Relaxed structures: Sc2SbBi

Biaxial strain was applied to Sc2SbBi in the (0001) plane. Positive strain is tensile. Indices refer to the conventional cell of the ordered crystal (P63/mmc). The atoms and the rest of the lattice relaxed, so that the only stress is the imposed one.

Sc2SbBi (P63/mmc), relaxed in BEEF-vdW (VASP):
{"group": "P6_3/mmc", "cell": {"a": 4.243, "c": 13.894}, "sites": [["Bi", "2c", "1/3", "2/3", 0.25], ["Sb", "2a", 0, 0, 0], ["Sc", "4f", "1/3", "2/3", 0.6191]]}

Sc2SbBi (P63/mmc), relaxed in LDA (CP2K):
{"group": "P6_3/mmc", "cell": {"a": 4.11, "c": 13.541}, "sites": [["Bi", "2c", "1/3", "2/3", 0.25], ["Sb", "2a", 0, 0, 0], ["Sc", "4f", "1/3", "2/3", 0.6195]]}

Sc2SbBi (P63/mmc), +0.5% biaxial strain in the (0001) plane, relaxed in r2SCAN (our DFT code):
{"group": "P6_3/mmc", "cell": {"a": 4.231, "c": 13.76}, "sites": [["Bi", "2c", "1/3", "2/3", 0.25], ["Sb", "2a", 0, 0, 0], ["Sc", "4f", "1/3", "2/3", 0.6196]]}

Sc2SbBi (P63/mmc), +0.5% biaxial strain in the (0001) plane, relaxed in PBEsol (our DFT code):
{"group": "P6_3/mmc", "cell": {"a": 4.174, "c": 13.615}, "sites": [["Bi", "2c", "1/3", "2/3", 0.25], ["Sb", "2a", 0, 0, 0], ["Sc", "4f", "1/3", "2/3", 0.6192]]}

Sc2SbBi (P63/mmc), +0.5% biaxial strain in the (0001) plane, relaxed in BEEF-vdW (VASP):
{"group": "P6_3/mmc", "cell": {"a": 4.265, "c": 13.832}, "sites": [["Bi", "2c", "1/3", "2/3", 0.25], ["Sb", "2a", 0, 0, 0], ["Sc", "4f", "1/3", "2/3", 0.619]]}

Sc2SbBi (P63/mmc), +0.5% biaxial strain in the (0001) plane, relaxed in HSE06 (our DFT code):
{"group": "P6_3/mmc", "cell": {"a": 4.22, "c": 13.738}, "sites": [["Bi", "2c", "1/3", "2/3", 0.25], ["Sb", "2a", 0, 0, 0], ["Sc", "4f", "1/3", "2/3", 0.6198]]}

Sc2SbBi (P63/mmc), +0.5% biaxial strain in the (0001) plane, relaxed in LDA (CP2K):
{"group": "P6_3/mmc", "cell": {"a": 4.131, "c": 13.477}, "sites": [["Bi", "2c", "1/3", "2/3", 0.25], ["Sb", "2a", 0, 0, 0], ["Sc", "4f", "1/3", "2/3", 0.6194]]}

Sc2SbBi (P63/mmc), +1% biaxial strain in the (0001) plane, relaxed in r2SCAN (our DFT code):
{"group": "P6_3/mmc", "cell": {"a": 4.252, "c": 13.703}, "sites": [["Bi", "2c", "1/3", "2/3", 0.25], ["Sb", "2a", 0, 0, 0], ["Sc", "4f", "1/3", "2/3", 0.6195]]}

Sc2SbBi (P63/mmc), +1% biaxial strain in the (0001) plane, relaxed in PBEsol (our DFT code):
{"group": "P6_3/mmc", "cell": {"a": 4.195, "c": 13.549}, "sites": [["Bi", "2c", "1/3", "2/3", 0.25], ["Sb", "2a", 0, 0, 0], ["Sc", "4f", "1/3", "2/3", 0.619]]}

Sc2SbBi (P63/mmc), +1% biaxial strain in the (0001) plane, relaxed in BEEF-vdW (VASP):
{"group": "P6_3/mmc", "cell": {"a": 4.286, "c": 13.769}, "sites": [["Bi", "2c", "1/3", "2/3", 0.25], ["Sb", "2a", 0, 0, 0], ["Sc", "4f", "1/3", "2/3", 0.6189]]}

Sc2SbBi (P63/mmc), +1% biaxial strain in the (0001) plane, relaxed in HSE06 (our DFT code):
{"group": "P6_3/mmc", "cell": {"a": 4.241, "c": 13.68}, "sites": [["Bi", "2c", "1/3", "2/3", 0.25], ["Sb", "2a", 0, 0, 0], ["Sc", "4f", "1/3", "2/3", 0.6197]]}

Sc2SbBi (P63/mmc), +1% biaxial strain in the (0001) plane, relaxed in LDA (CP2K):
{"group": "P6_3/mmc", "cell": {"a": 4.151, "c": 13.413}, "sites": [["Bi", "2c", "1/3", "2/3", 0.25], ["Sb", "2a", 0, 0, 0], ["Sc", "4f", "1/3", "2/3", 0.6193]]}

Sc2SbBi (P63/mmc), +1.5% biaxial strain in the (0001) plane, relaxed in r2SCAN (our DFT code):
{"group": "P6_3/mmc", "cell": {"a": 4.273, "c": 13.646}, "sites": [["Bi", "2c", "1/3", "2/3", 0.25], ["Sb", "2a", 0, 0, 0], ["Sc", "4f", "1/3", "2/3", 0.6194]]}

Sc2SbBi (P63/mmc), +1.5% biaxial strain in the (0001) plane, relaxed in PBEsol (our DFT code):
{"group": "P6_3/mmc", "cell": {"a": 4.216, "c": 13.483}, "sites": [["Bi", "2c", "1/3", "2/3", 0.25], ["Sb", "2a", 0, 0, 0], ["Sc", "4f", "1/3", "2/3", 0.6189]]}

Sc2SbBi (P63/mmc), +1.5% biaxial strain in the (0001) plane, relaxed in BEEF-vdW (VASP):
{"group": "P6_3/mmc", "cell": {"a": 4.307, "c": 13.706}, "sites": [["Bi", "2c", "1/3", "2/3", 0.25], ["Sb", "2a", 0, 0, 0], ["Sc", "4f", "1/3", "2/3", 0.6188]]}

Sc2SbBi (P63/mmc), +1.5% biaxial strain in the (0001) plane, relaxed in HSE06 (our DFT code):
{"group": "P6_3/mmc", "cell": {"a": 4.262, "c": 13.621}, "sites": [["Bi", "2c", "1/3", "2/3", 0.25], ["Sb", "2a", 0, 0, 0], ["Sc", "4f", "1/3", "2/3", 0.6196]]}

Sc2SbBi (P63/mmc), +1.5% biaxial strain in the (0001) plane, relaxed in LDA (CP2K):
{"group": "P6_3/mmc", "cell": {"a": 4.172, "c": 13.349}, "sites": [["Bi", "2c", "1/3", "2/3", 0.25], ["Sb", "2a", 0, 0, 0], ["Sc", "4f", "1/3", "2/3", 0.6192]]}

Sc2SbBi (P63/mmc), +1.5% biaxial strain in the (0001) plane, other dimensions held, relaxed in r2SCAN (our DFT code):
{"group": "P6_3/mmc", "cell": {"a": 4.273, "c": 13.818}, "sites": [["Bi", "2c", "1/3", "2/3", 0.25], ["Sb", "2a", 0, 0, 0], ["Sc", "4f", "1/3", "2/3", 0.6196]]}

Sc2SbBi (P63/mmc), +1.5% biaxial strain in the (0001) plane, other dimensions held, relaxed in PBEsol (our DFT code):
{"group": "P6_3/mmc", "cell": {"a": 4.216, "c": 13.679}, "sites": [["Bi", "2c", "1/3", "2/3", 0.25], ["Sb", "2a", 0, 0, 0], ["Sc", "4f", "1/3", "2/3", 0.6191]]}

Sc2SbBi (P63/mmc), +1.5% biaxial strain in the (0001) plane, other dimensions held, relaxed in BEEF-vdW (VASP):
{"group": "P6_3/mmc", "cell": {"a": 4.307, "c": 13.893}, "sites": [["Bi", "2c", "1/3", "2/3", 0.25], ["Sb", "2a", 0, 0, 0], ["Sc", "4f", "1/3", "2/3", 0.619]]}

Sc2SbBi (P63/mmc), +1.5% biaxial strain in the (0001) plane, other dimensions held, relaxed in HSE06 (our DFT code):
{"group": "P6_3/mmc", "cell": {"a": 4.262, "c": 13.796}, "sites": [["Bi", "2c", "1/3", "2/3", 0.25], ["Sb", "2a", 0, 0, 0], ["Sc", "4f", "1/3", "2/3", 0.6198]]}

Sc2SbBi (P63/mmc), +1.5% biaxial strain in the (0001) plane, other dimensions held, relaxed in LDA (CP2K):
{"group": "P6_3/mmc", "cell": {"a": 4.172, "c": 13.541}, "sites": [["Bi", "2c", "1/3", "2/3", 0.25], ["Sb", "2a", 0, 0, 0], ["Sc", "4f", "1/3", "2/3", 0.6194]]}
